Relaxed crystal structures

Hf2Bi (C2/m), relaxed in r2SCAN+rVV10:
{"group": "C2/m", "cell": {"a": 10.869, "b": 3.831, "c": 7.323, "beta": 114.18}, "sites": [["Hf", "4i", 0.019, 0, 0.2754], ["Hf", "4i", 0.3492, 0, 0.948], ["Bi", "4i", 0.3294, 0, 0.3657]]}

Hf2Pb (I4/mmm), no spin, relaxed in r2SCAN+rVV10:
{"group": "I4/mmm", "cell": {"a": 4.145, "c": 15.822}, "sites": [["Hf", "4c", 0, 0.5, 0], ["Hf", "4e", 0, 0, 0.3285], ["Pb", "4e", 0, 0, 0.1424]]}

Hf6NiSb2 (P-62m), relaxed in r2SCAN+rVV10:
{"group": "P-62m", "cell": {"a": 7.652, "c": 3.598}, "sites": [["Hf", "3f", 0.3989, 0, 0], ["Hf", "3g", 0.76, 0, 0.5], ["Ni", "1a", 0, 0, 0], ["Sb", "2d", "1/3", "2/3", 0.5]]}

Hf6NiGa2 (P-62m), relaxed in r2SCAN+rVV10:
{"group": "P-62m", "cell": {"a": 7.694, "c": 3.33}, "sites": [["Hf", "3f", 0.4017, 0, 0], ["Hf", "3g", 0.7472, 0, 0.5], ["Ni", "1a", 0, 0, 0], ["Ga", "2d", "1/3", "2/3", 0.5]]}

LiHfNi4 (F-43m), relaxed in r2SCAN+rVV10:
{"group": "F-43m", "cell": {"a": 6.666}, "sites": [["Li", "4a", 0, 0, 0], ["Hf", "4c", 0.25, 0.25, 0.25], ["Ni", "16e", 0.6258, 0.6258, 0.6258]]}
